Relaxed surfaces of BrCu15Sn16 (R-3m)

Miller indices refer to the conventional cell with roughly a = 4.1 Å, c = 125.3 Å. A slab's termination, or an adsorbate's site, needn't be the most stable one. Unless it was free, the lattice is the bulk crystal's, which may come from another functional.

A (01-12) slab (3 Br, 45 Cu and 48 Sn atoms), relaxed in r2SCAN+rVV10 with the first 36 atoms held:
96
Lattice="4.1017 0 0 0 42.1146 0 0 0 25.8496" pbc="T T F"
Sn 2.051 6.762 10.967
Sn 0 29.338 11.053
Sn 2.051 11.778 11.25
Sn 0 34.354 11.336
Sn 2.051 16.778 11.532
Sn 0 39.343 11.616
Sn 2.051 21.771 11.813
Cu 0 2.948 11.939
Cu 0 5.458 12.08
Sn 2.051 26.766 12.094
Cu 0 7.967 12.221
Cu 0 10.467 12.362
Sn 2.051 31.773 12.376
Cu 0 12.966 12.503
Cu 0 15.463 12.643
Sn 2.051 36.809 12.66
Cu 0 17.962 12.784
Cu 0 20.458 12.925
Br 2.051 41.515 12.925
Cu 0 22.955 13.065
Sn 2.051 4.107 13.19
Cu 0 25.454 13.206
Cu 0 27.95 13.347
Sn 2.051 9.143 13.473
Cu 0 30.45 13.487
Cu 0 32.949 13.628
Sn 2.051 14.151 13.755
Cu 0 35.459 13.77
Cu 0 37.968 13.911
Sn 2.051 19.146 14.037
Sn 0 1.573 14.233
Sn 2.051 24.138 14.318
Sn 0 6.562 14.514
Sn 2.051 29.138 14.6
Sn 0 11.578 14.797
Sn 2.051 34.155 14.882
Sn 0 6.881 7.553
Sn 0 1.731 7.68
Sn 0 11.948 7.837
Sn 0 16.956 8.122
Sn 0 21.959 8.399
Cu 2.051 3.073 8.575
Cu 2.051 5.617 8.603
Cu 2.051 8.116 8.688
Sn 0 26.999 8.708
Cu 2.051 10.639 8.858
Cu 2.051 13.131 8.983
Sn 0 31.968 9.025
Cu 2.051 15.65 9.138
Br 0 41.592 9.139
Cu 2.051 18.141 9.266
Sn 0 36.925 9.28
Cu 2.051 20.66 9.411
Sn 0 4.332 9.611
Cu 2.051 23.149 9.55
Cu 2.051 25.666 9.693
Sn 0 9.302 9.812
Cu 2.051 28.158 9.865
Cu 2.051 30.64 10.004
Sn 0 14.33 10.106
Cu 2.051 33.147 10.147
Cu 2.051 35.626 10.256
Sn 0 19.342 10.378
Cu 2.051 38.124 10.41
Sn 0 24.346 10.664
Sn 2.051 1.692 10.859
Sn 2.051 39.224 14.991
Sn 0 16.57 15.185
Cu 2.051 2.792 15.439
Sn 0 21.575 15.471
Cu 2.051 5.29 15.594
Cu 2.051 7.77 15.702
Sn 0 26.586 15.744
Cu 2.051 10.276 15.845
Cu 2.051 12.758 15.985
Sn 0 31.614 16.038
Cu 2.051 15.25 16.157
Sn 0 36.584 16.239
Cu 2.051 17.768 16.299
Cu 2.051 20.256 16.439
Sn 0 3.991 16.569
Cu 2.051 22.775 16.584
Cu 2.051 25.266 16.712
Br 0 41.438 16.711
Sn 0 8.948 16.824
Cu 2.051 27.785 16.866
Cu 2.051 30.277 16.992
Sn 0 13.917 17.141
Cu 2.051 32.8 17.162
Cu 2.051 35.299 17.247
Cu 2.051 37.843 17.274
Sn 0 18.957 17.45
Sn 0 23.96 17.728
Sn 0 28.968 18.013
Sn 0 39.185 18.169
Sn 0 34.036 18.296

A (10-11) slab (3 Br, 45 Cu and 48 Sn atoms), relaxed in r2SCAN+rVV10 with the first 34 atoms held:
96
Lattice="4.1017 0 0 -2.0508 42.0646 0 0 0 24.7995" pbc="T T F"
Sn 2.051 4.812 10.558
Br 2.051 0.1 10.691
Sn 0 37.453 10.823
Sn 0 32.411 10.965
Sn 0 27.397 11.107
Sn 0 22.396 11.247
Sn 0 17.398 11.388
Sn 0 12.392 11.529
Sn 0 7.369 11.671
Sn 0 2.375 11.811
Cu 2.051 36.201 12.043
Cu 2.051 38.713 11.972
Cu 2.051 33.688 12.114
Cu 2.051 31.186 12.184
Cu 2.051 26.184 12.325
Cu 2.051 28.683 12.255
Cu 2.051 23.682 12.396
Cu 2.051 18.683 12.537
Cu 2.051 21.182 12.466
Cu 2.051 16.181 12.607
Cu 2.051 11.179 12.748
Cu 2.051 13.682 12.677
Cu 2.051 8.676 12.818
Cu 2.051 6.164 12.889
Cu 2.051 3.651 12.96
Sn 0 39.989 13.121
Sn 0 34.995 13.262
Sn 0 29.973 13.403
Sn 0 24.967 13.544
Sn 0 19.968 13.685
Sn 0 14.967 13.826
Sn 0 9.954 13.967
Sn 0 4.912 14.109
Br 0 0.2 14.241
Sn 2.044 37.171 7.315
Sn 2.048 32.274 7.543
Br 2.058 41.809 7.595
Sn 2.049 27.288 7.688
Sn 2.051 22.286 7.831
Sn 2.051 17.287 7.976
Sn 2.052 12.27 8.119
Sn 2.051 7.175 8.275
Cu -0.008 38.428 8.399
Cu -0.004 36.01 8.528
Cu -0.003 33.529 8.584
Sn 2.051 2.001 8.702
Cu -0.002 28.554 8.733
Cu -0.003 31.06 8.68
Cu -0.001 26.073 8.812
Cu 0 23.563 8.875
Cu 0.001 18.562 9.015
Cu 0 21.078 8.951
Cu 0 16.07 9.096
Cu 0 11.053 9.244
Cu 0.001 13.55 9.158
Cu 0 8.522 9.28
Cu 0 6.014 9.422
Sn 2.041 39.702 9.374
Cu 0.001 3.513 9.473
Sn 2.047 34.825 9.603
Sn 2.048 29.834 9.754
Sn 2.05 24.852 9.889
Sn 2.051 19.849 10.029
Sn 2.051 14.839 10.177
Sn 2.051 9.801 10.309
Sn 2.051 37.568 14.435
Sn 2.052 32.56 14.616
Sn 2.052 27.526 14.759
Sn 2.05 22.519 14.902
Sn 2.049 17.511 15.038
Sn 2.049 12.524 15.188
Sn 2.048 7.526 15.325
Sn 2.052 2.661 15.405
Cu 0 36.331 15.525
Cu 0 38.839 15.462
Cu 0 33.838 15.642
Cu 0.001 31.315 15.688
Cu 0.001 26.293 15.833
Cu 0.001 28.815 15.775
Cu -0.001 23.8 15.92
Cu -0.001 21.285 15.979
Cu -0.002 16.291 16.121
Cu -0.002 18.799 16.056
Cu -0.002 13.812 16.199
Sn 2.051 40.244 16.201
Cu -0.003 8.825 16.34
Cu -0.002 11.305 16.257
Cu -0.002 6.335 16.427
Cu -0.001 3.876 16.507
Sn 2.05 35.161 16.671
Sn 2.053 30.096 16.811
Sn 2.051 25.089 16.952
Sn 2.05 20.078 17.1
Sn 2.049 15.076 17.246
Sn 2.049 10.082 17.376
Sn 2.05 5.153 17.557

A (10-14) slab (3 Br, 45 Cu and 48 Sn atoms), relaxed in r2SCAN+rVV10 with the first 42 atoms held:
96
Lattice="4.1017 0 0 0 42.3138 0 0 0 27.3441" pbc="T T F"
Cu 2.051 7.532 11.543
Sn 0 18.857 11.459
Cu 0 37.79 11.709
Cu 2.051 5.034 11.824
Sn 2.051 26.441 11.796
Sn 0 13.885 12.018
Cu 0 35.292 11.99
Cu 2.051 2.536 12.105
Cu 0 32.794 12.272
Sn 2.051 21.469 12.356
Sn 0 8.901 12.58
Cu 0 30.306 12.552
Sn 2.051 39.158 12.746
Cu 0 27.818 12.832
Sn 2.051 16.5 12.915
Sn 0 3.889 13.144
Cu 0 25.334 13.112
Sn 2.051 34.193 13.306
Cu 0 22.847 13.392
Sn 2.051 11.524 13.476
Cu 0 20.362 13.672
Br 0 41.519 13.672
Sn 2.051 29.2 13.868
Sn 2.051 6.531 14.038
Cu 0 17.877 13.952
Cu 0 15.39 14.232
Sn 0 36.834 14.2
Sn 2.051 24.223 14.429
Cu 0 12.905 14.512
Sn 2.051 1.566 14.598
Cu 0 10.417 14.792
Sn 0 31.822 14.764
Sn 2.051 19.254 14.988
Cu 0 7.929 15.072
Cu 2.051 38.187 15.239
Sn 0 26.838 15.326
Cu 0 5.432 15.354
Sn 2.051 14.283 15.548
Cu 2.051 35.689 15.52
Cu 0 2.934 15.635
Cu 2.051 33.192 15.802
Sn 0 21.867 15.886
Sn 0 36.004 7.315
Sn 0 31.041 7.86
Cu 2.051 37.348 8.254
Sn 0 26.058 8.392
Cu 2.051 34.859 8.48
Cu 2.051 32.367 8.809
Sn 0 21.053 8.984
Cu 2.051 29.905 9.083
Cu 2.051 27.401 9.339
Sn 0 38.7 9.251
Sn 0 16.133 9.564
Cu 2.051 24.934 9.613
Sn 0 33.751 9.67
Cu 2.051 22.434 9.896
Sn 0 11.148 10.126
Cu 2.051 19.954 10.2
Sn 0 28.773 10.232
Br 2.051 41.223 10.401
Cu 2.051 17.485 10.485
Sn 0 6.129 10.662
Sn 2.051 36.432 10.684
Cu 2.051 14.992 10.76
Sn 0 23.812 10.793
Cu 2.051 12.517 11.044
Cu 2.051 10.02 11.322
Sn 2.051 31.42 11.277
Sn 0 1.106 11.37
Cu 2.051 30.704 16.022
Sn 0 39.618 15.974
Sn 2.051 9.304 16.068
Cu 2.051 28.206 16.3
Sn 0 16.911 16.551
Cu 2.051 25.731 16.584
Sn 2.051 4.292 16.66
Sn 0 34.595 16.682
Cu 2.051 23.238 16.859
Br 2.051 41.814 16.943
Sn 0 11.951 17.113
Cu 2.051 20.769 17.144
Sn 0 29.575 17.218
Cu 2.051 18.29 17.448
Sn 0 6.972 17.674
Cu 2.051 15.789 17.731
Sn 0 24.59 17.78
Cu 2.051 13.323 18.005
Sn 0 2.023 18.093
Cu 2.051 10.818 18.262
Sn 0 19.67 18.36
Cu 2.051 8.357 18.535
Cu 2.051 5.864 18.865
Sn 0 14.665 18.952
Cu 2.051 3.375 19.09
Sn 0 9.683 19.484
Sn 0 4.719 20.029

A (01-15) slab (3 Br, 45 Cu and 48 Sn atoms), relaxed in r2SCAN+rVV10 with the first 53 atoms held:
96
Lattice="4.1017 0 0 2.0508 42.4627 0 0 0 28.897" pbc="T T F"
Cu 2.051 23.957 11.629
Sn 4.102 17.602 11.93
Cu 4.102 1.141 12.003
Cu 2.051 26.433 11.977
Sn 4.102 35.319 12.033
Sn 2.051 9.998 12.055
Cu 2.051 28.912 12.326
Cu 4.102 3.63 12.354
Sn 4.102 22.553 12.627
Cu 4.102 6.119 12.704
Cu 2.051 31.392 12.675
Br 4.102 39.986 12.69
Sn 2.051 14.957 12.753
Cu 2.051 33.88 13.026
Cu 4.102 8.598 13.053
Sn 2.051 2.192 13.347
Sn 4.102 27.513 13.325
Cu 4.102 11.077 13.402
Sn 2.051 19.908 13.45
Cu 2.051 36.369 13.376
Cu 4.102 13.553 13.751
Sn 4.102 32.488 14.025
Sn 2.051 7.186 14.05
Cu 4.102 16.031 14.1
Sn 2.051 24.862 14.148
Sn 2.051 42.042 14.175
Cu 4.102 18.507 14.448
Sn 2.051 12.153 14.749
Sn 4.102 37.435 14.722
Cu 4.102 20.984 14.797
Sn 2.051 29.829 14.847
Sn 4.102 4.527 14.872
Cu 4.102 23.462 15.146
Sn 2.051 17.107 15.447
Cu 2.051 0.645 15.521
Cu 4.102 25.938 15.495
Sn 2.051 34.823 15.55
Sn 4.102 9.502 15.572
Cu 4.102 28.417 15.844
Cu 2.051 3.135 15.871
Sn 2.051 22.058 16.144
Cu 2.051 5.623 16.222
Cu 4.102 30.896 16.193
Br 2.051 39.491 16.207
Sn 4.102 14.461 16.27
Cu 4.102 33.385 16.543
Cu 2.051 8.103 16.571
Sn 2.051 27.017 16.842
Sn 4.102 1.696 16.864
Cu 2.051 10.582 16.92
Cu 4.102 35.874 16.894
Sn 4.102 19.413 16.967
Cu 2.051 13.058 17.268
Sn 4.106 0.225 7.761
Sn 4.103 5.397 8.005
Sn 4.102 10.456 8.672
Cu 2.054 1.481 8.794
Cu 2.053 4.065 8.97
Cu 2.052 6.553 9.224
Br 2.048 40.439 9.201
Sn 4.103 15.457 9.401
Cu 2.052 9.069 9.575
Sn 4.104 2.705 9.824
Cu 2.051 11.547 9.914
Sn 4.101 20.384 10.116
Cu 2.051 14.05 10.27
Sn 4.102 7.663 10.41
Cu 2.051 16.528 10.645
Sn 4.101 25.338 10.783
Cu 2.051 18.992 10.987
Sn 4.102 42.263 10.985
Sn 4.102 12.646 11.127
Cu 2.051 21.481 11.338
Sn 2.051 5.053 11.416
Sn 4.101 30.296 11.491
Sn 4.102 6.718 17.402
Sn 2.051 31.941 17.484
Cu 2.051 15.533 17.559
Sn 4.102 24.345 17.768
Sn 2.052 37.259 17.755
Cu 2.051 18.018 17.907
Sn 4.102 11.667 18.112
Cu 2.051 20.479 18.254
Sn 4.102 29.309 18.482
Cu 2.051 22.95 18.63
Sn 4.103 16.632 18.784
Cu 2.051 25.446 18.98
Sn 4.102 34.16 19.089
Cu 2.051 27.914 19.328
Sn 4.101 21.546 19.501
Cu 2.052 30.412 19.661
Sn 4.103 37.175 19.93
Cu 2.051 32.85 19.987
Cu 2.051 35.424 20
Sn 4.102 26.537 20.226
Sn 4.102 31.473 20.932

A (01-15) slab (5 Br, 75 Cu and 80 Sn atoms), relaxed in r2SCAN+rVV10 with the first 53 atoms held:
160
Lattice="4.1017 0 0 2.0508 42.4627 0 0 0 35.9319" pbc="T T F"
Cu 4.102 23.462 15.146
Sn 2.051 17.107 15.447
Cu 2.051 0.645 15.521
Cu 4.102 25.938 15.495
Sn 2.051 34.823 15.55
Sn 4.102 9.502 15.572
Cu 4.102 28.417 15.844
Cu 2.051 3.135 15.871
Sn 2.051 22.058 16.144
Cu 2.051 5.623 16.222
Cu 4.102 30.896 16.193
Br 2.051 39.491 16.207
Sn 4.102 14.461 16.27
Cu 4.102 33.385 16.543
Cu 2.051 8.103 16.571
Sn 2.051 27.017 16.842
Sn 4.102 1.696 16.864
Cu 2.051 10.582 16.92
Cu 4.102 35.874 16.894
Sn 4.102 19.413 16.967
Cu 2.051 13.058 17.268
Sn 2.051 31.993 17.543
Sn 4.102 6.691 17.568
Cu 2.051 15.536 17.617
Sn 4.102 24.367 17.665
Sn 4.102 41.547 17.692
Cu 2.051 18.012 17.966
Sn 2.051 36.94 18.239
Sn 4.102 11.657 18.267
Cu 2.051 20.488 18.315
Sn 2.051 4.032 18.389
Sn 4.102 29.333 18.364
Cu 2.051 22.967 18.664
Cu 4.102 0.15 19.038
Sn 4.102 16.611 18.964
Cu 2.051 25.443 19.012
Sn 2.051 9.007 19.089
Sn 4.102 34.328 19.067
Cu 4.102 2.639 19.389
Cu 2.051 27.922 19.361
Cu 4.102 5.128 19.739
Sn 4.102 21.563 19.662
Cu 2.051 30.401 19.71
Br 4.102 38.996 19.725
Sn 2.051 13.966 19.788
Cu 4.102 7.607 20.088
Cu 2.051 32.89 20.061
Sn 2.051 1.201 20.382
Cu 4.102 10.087 20.437
Sn 4.102 26.522 20.36
Cu 2.051 35.379 20.411
Sn 2.051 18.918 20.485
Cu 4.102 12.562 20.786
Sn 4.135 5.438 7.947
Sn 0.047 0.194 7.993
Sn 4.119 10.437 8.665
Cu 2.09 4.067 8.927
Cu 2.094 1.455 8.986
Cu 2.079 6.538 9.227
Sn 4.112 15.419 9.354
Br 2.274 40.366 9.385
Cu 2.071 9.06 9.584
Sn 4.142 2.789 9.856
Cu 2.066 11.53 9.928
Sn 4.107 20.385 10.054
Cu 2.063 14.038 10.282
Sn 4.125 7.667 10.396
Cu 2.059 16.502 10.623
Sn 4.105 25.341 10.752
Cu 2.058 19 10.98
Sn 4.115 12.644 11.108
Sn 4.037 42.211 11.115
Cu 2.056 21.455 11.326
Sn 2.054 5.007 11.421
Sn 4.106 30.255 11.437
Cu 2.055 23.947 11.673
Sn 4.109 17.605 11.808
Cu 2.055 26.4 12.019
Cu 4.076 1.092 12.121
Sn 2.055 9.978 12.091
Sn 4.106 35.176 12.074
Cu 4.102 3.587 12.374
Cu 2.055 28.879 12.376
Sn 4.106 22.564 12.513
Cu 4.106 6.142 12.692
Cu 2.055 31.333 12.689
Sn 2.054 14.944 12.791
Br 4.249 39.874 12.764
Cu 4.105 8.577 13.035
Cu 2.056 33.811 13.05
Sn 4.106 27.502 13.221
Cu 2.056 36.253 13.342
Sn 2.045 2.23 13.41
Cu 4.107 11.087 13.388
Sn 2.05 19.902 13.49
Cu 4.106 13.532 13.732
Sn 4.106 32.432 13.898
Sn 2.054 7.19 14.07
Cu 4.103 16.045 14.086
Sn 2.051 24.855 14.18
Sn 2.031 41.902 14.317
Cu 4.101 18.492 14.43
Sn 4.105 37.287 14.619
Sn 2.056 12.147 14.759
Cu 4.102 21.008 14.786
Sn 4.101 4.532 14.855
Sn 2.051 29.821 14.88
Sn 2.051 6.209 21.05
Cu 4.102 15.018 21.145
Sn 4.101 31.492 21.065
Sn 2.051 23.874 21.172
Sn 2.048 41.2 21.31
Cu 4.102 17.534 21.502
Sn 4.101 36.556 21.531
Sn 2.051 11.169 21.748
Cu 4.102 19.979 21.845
Sn 2.052 28.84 21.862
Sn 4.098 3.597 22.032
Cu 4.102 22.486 22.195
Sn 2.051 16.12 22.441
Cu 4.103 24.931 22.538
Sn 2.05 33.87 22.575
Cu 4.098 42.241 22.586
Sn 4.1 8.521 22.713
Cu 2.047 2.223 22.887
Cu 4.103 27.453 22.895
Sn 2.051 21.082 23.143
Cu 2.048 4.696 23.235
Cu 4.103 29.9 23.233
Br 2.054 38.796 23.312
Sn 4.1 13.459 23.418
Cu 2.048 7.147 23.56
Cu 4.102 32.447 23.561
Sn 4.097 0.851 23.84
Sn 2.052 26.04 23.831
Cu 2.049 9.628 23.908
Cu 4.101 34.922 23.972
Sn 4.101 18.415 24.123
Cu 2.05 12.077 24.258
Sn 4.099 5.76 24.493
Sn 2.051 31.01 24.511
Cu 2.05 14.567 24.604
Sn 2.049 36.407 24.646
Sn 4.101 23.361 24.812
Cu 2.05 17.022 24.953
Sn 4.1 10.682 25.178
Cu 2.05 19.519 25.309
Sn 4.101 28.338 25.519
Cu 2.05 21.98 25.655
Sn 4.101 15.635 25.876
Cu 2.05 24.481 25.995
Sn 4.1 33.126 26.142
Cu 2.05 26.939 26.334
Sn 4.101 20.596 26.579
Cu 2.05 29.432 26.697
Cu 2.049 34.461 26.909
Sn 4.099 36.159 26.856
Cu 2.049 31.855 27.057
Sn 4.102 25.57 27.261
Sn 4.101 30.465 28.029

A (10-11) slab (3 Br, 45 Cu and 48 Sn atoms), relaxed in r2SCAN+rVV10 with the first 34 atoms held:
96
Lattice="4.1017 0 0 -2.0508 42.0646 0 0 0 24.7902" pbc="T T F"
Sn 2.051 9.854 10.549
Sn 2.051 4.812 10.691
Br 2.051 0.1 10.823
Sn 0 37.453 10.956
Sn 0 32.411 11.098
Sn 0 27.397 11.239
Sn 0 22.396 11.38
Sn 0 17.398 11.521
Sn 0 12.392 11.662
Sn 0 7.369 11.803
Sn 0 2.375 11.944
Cu 2.051 38.713 12.105
Cu 2.051 33.688 12.247
Cu 2.051 36.201 12.176
Cu 2.051 31.186 12.317
Cu 2.051 28.683 12.388
Cu 2.051 23.682 12.528
Cu 2.051 26.184 12.458
Cu 2.051 21.182 12.599
Cu 2.051 16.181 12.74
Cu 2.051 18.683 12.669
Cu 2.051 13.682 12.81
Cu 2.051 11.179 12.88
Cu 2.051 6.164 13.022
Cu 2.051 8.676 12.951
Cu 2.051 3.651 13.092
Sn 0 39.989 13.254
Sn 0 34.995 13.394
Sn 0 29.973 13.536
Sn 0 24.967 13.677
Sn 0 19.968 13.818
Sn 0 14.967 13.958
Sn 0 9.954 14.1
Sn 0 4.912 14.241
Sn 0.004 4.938 7.209
Sn 2.052 37.176 7.443
Sn 2.05 32.287 7.677
Br 2.035 41.806 7.708
Sn 2.049 27.296 7.823
Sn 2.052 22.29 7.96
Sn 2.05 17.294 8.107
Sn 2.052 7.12 8.259
Sn 2.051 12.24 8.274
Cu 0.001 38.435 8.525
Sn 2.053 2.039 8.737
Cu 0 33.537 8.722
Cu 0 36.018 8.65
Cu -0.001 31.066 8.808
Cu 0 26.076 8.945
Cu -0.001 28.558 8.869
Cu 0 23.567 9.009
Cu 0 21.083 9.082
Cu -0.001 16.077 9.227
Cu 0 18.569 9.15
Cu 0 13.55 9.29
Cu 0 8.548 9.39
Cu 0 11.048 9.398
Cu 0.001 3.527 9.502
Sn 2.052 39.723 9.494
Cu 0 6.047 9.61
Sn 2.051 34.837 9.734
Sn 2.05 29.844 9.886
Sn 2.051 24.858 10.026
Sn 2.051 19.856 10.162
Sn 2.051 14.84 10.301
Sn 2.051 37.553 14.552
Sn 2.051 32.555 14.747
Br -0.005 0.301 14.83
Sn 2.051 27.524 14.89
Sn 2.051 22.518 15.032
Sn 2.051 17.506 15.178
Sn 2.051 12.523 15.315
Sn 2.05 7.591 15.432
Sn 2.05 2.76 15.567
Cu 0 38.814 15.604
Cu 0 36.314 15.662
Cu 0 31.308 15.821
Cu 0 33.825 15.776
Cu 0.001 28.814 15.904
Cu 0 26.294 15.967
Cu 0 21.286 16.11
Cu 0.001 23.8 16.05
Cu 0 18.801 16.187
Cu 0.001 13.813 16.326
Cu 0 16.295 16.261
Cu -0.001 6.347 16.401
Cu 0 11.304 16.401
Cu -0.001 8.826 16.497
Sn 2.051 40.119 16.461
Cu 0 3.938 16.645
Sn 2.05 35.157 16.805
Sn 2.051 30.091 16.946
Sn 2.052 25.08 17.082
Sn 2.051 20.078 17.234
Sn 2.052 15.072 17.371
Sn 2.051 10.113 17.53

A (11-23) slab (5 Br, 75 Cu and 80 Sn atoms), relaxed in r2SCAN+rVV10 with the first 59 atoms held:
160
Lattice="7.1043 0 0 -1.1841 42.0979 0 0 0 24.4127" pbc="T T F"
Cu 1.184 25.697 10.347
Sn 5.92 26.943 10.408
Cu 1.184 28.194 10.469
Sn 3.552 29.449 10.53
Cu 1.184 30.695 10.591
Sn 5.92 31.952 10.652
Cu 1.184 33.196 10.713
Sn 3.552 34.468 10.775
Cu 1.184 35.706 10.835
Sn 5.92 36.99 10.898
Cu 1.184 38.217 10.958
Sn 3.552 39.458 11.018
Br 5.92 41.698 11.128
Sn 2.368 1.84 11.237
Cu 4.736 3.082 11.297
Sn 0 4.309 11.357
Cu 4.736 5.593 11.42
Sn 2.368 6.831 11.48
Cu 4.736 8.103 11.542
Sn 0 9.347 11.603
Cu 4.736 10.604 11.664
Sn 2.368 11.849 11.725
Cu 4.736 13.105 11.786
Sn 0 14.356 11.847
Cu 4.736 15.602 11.908
Sn 2.368 16.851 11.969
Cu 4.736 18.102 12.03
Sn 0 19.353 12.091
Cu 4.736 20.599 12.152
Sn 2.368 21.846 12.213
Cu 4.736 23.097 12.274
Sn 0 24.347 12.335
Cu 4.736 25.597 12.395
Sn 2.368 26.843 12.456
Cu 4.736 28.094 12.517
Sn 0 29.349 12.579
Cu 4.736 30.595 12.639
Sn 2.368 31.852 12.701
Cu 4.736 33.096 12.761
Sn 0 34.368 12.823
Cu 4.736 35.606 12.884
Sn 2.368 36.89 12.946
Cu 4.736 38.117 13.006
Sn 0 39.358 13.067
Br 2.368 41.598 13.176
Sn 5.92 1.74 13.285
Cu 1.184 2.982 13.346
Sn 3.552 4.209 13.406
Cu 1.184 5.493 13.468
Sn 5.92 6.731 13.529
Cu 1.184 8.003 13.591
Sn 3.552 9.247 13.651
Cu 1.184 10.504 13.713
Sn 5.92 11.749 13.773
Cu 1.184 13.005 13.835
Sn 3.552 14.256 13.896
Cu 1.184 15.502 13.956
Sn 5.92 16.751 14.017
Cu 1.184 18.002 14.078
Sn -0.033 4.91 7.232
Cu 4.898 3.453 7.322
Sn 2.285 7.097 7.336
Cu 4.646 5.9 7.42
Sn 2.72 2.061 7.478
Cu 4.7 8.344 7.54
Sn -0.018 9.574 7.503
Sn 2.381 12.066 7.639
Cu 4.732 10.819 7.671
Cu 4.728 13.308 7.793
Sn -0.027 14.543 7.767
Cu 4.737 15.801 7.925
Sn 2.398 17.064 7.893
Cu 4.744 18.298 8.043
Sn -0.019 19.561 8.012
Sn 2.385 22.037 8.13
Cu 4.735 20.794 8.169
Cu 4.729 23.288 8.283
Sn -0.036 24.541 8.259
Cu 4.721 25.787 8.401
Sn 2.388 27.054 8.382
Cu 4.735 28.29 8.512
Sn -0.031 29.537 8.509
Cu 4.733 30.793 8.629
Sn 2.398 32.053 8.624
Sn 0.054 34.539 8.702
Cu 4.762 33.291 8.755
Sn 2.403 36.874 8.842
Br 2.101 41.802 8.803
Cu 4.799 35.762 8.859
Cu 4.627 38.238 8.995
Cu 1.137 3.265 9.141
Sn 5.949 2.043 9.226
Sn 3.514 4.469 9.343
Sn -0.272 39.614 9.349
Cu 1.19 5.732 9.418
Sn 5.959 6.983 9.423
Cu 1.184 8.221 9.492
Sn 3.491 9.476 9.543
Cu 1.177 10.719 9.618
Sn 5.968 11.963 9.661
Cu 1.18 13.21 9.746
Sn 3.496 14.452 9.788
Cu 1.185 15.704 9.856
Sn 5.977 16.953 9.907
Cu 1.181 18.201 9.985
Sn 3.497 19.447 10.028
Cu 1.185 20.699 10.112
Sn 5.974 21.954 10.152
Cu 1.182 23.198 10.226
Sn 3.495 24.441 10.272
Sn 3.496 19.247 14.153
Cu 1.181 20.499 14.193
Sn 5.973 21.751 14.276
Cu 1.186 22.995 14.313
Sn 3.496 24.242 14.393
Cu 1.184 25.491 14.448
Sn 5.979 26.747 14.513
Cu 1.19 27.985 14.557
Sn 3.507 29.229 14.643
Cu 1.197 30.475 14.681
Sn 5.988 31.711 14.759
Cu 1.193 32.966 14.817
Sn 3.526 34.202 14.89
Cu 1.209 35.442 14.88
Sn 2.692 1.528 14.961
Sn 5.987 36.676 14.959
Cu 1.21 37.895 15.123
Cu 4.861 2.973 15.312
Sn 3.441 39.179 15.265
Br -0.897 41.44 15.343
Cu 4.664 5.448 15.449
Sn -0.037 4.365 15.478
Sn 2.306 6.677 15.616
Cu 4.722 7.912 15.555
Sn -0.001 9.148 15.705
Cu 4.75 10.401 15.672
Sn 2.396 11.64 15.798
Cu 4.729 12.903 15.793
Sn -0.035 14.144 15.911
Cu 4.736 15.408 15.915
Sn 2.393 16.662 16.043
Cu 4.733 17.912 16.028
Cu 4.73 20.408 16.137
Sn -0.027 19.161 16.167
Sn 2.377 21.644 16.296
Cu 4.725 22.899 16.261
Sn -0.026 24.124 16.41
Cu 4.741 25.393 16.375
Sn 2.402 26.654 16.532
Cu 4.752 27.885 16.51
Cu 4.752 30.369 16.632
Sn -0.002 29.128 16.667
Sn 2.395 31.596 16.803
Cu 4.775 32.837 16.761
Sn -0.295 39.177 16.787
Cu 4.823 35.278 16.889
Br 2.723 41.184 16.894
Sn 0.077 34.104 16.953
Cu 4.663 37.701 16.988
Sn 2.413 36.336 17.067
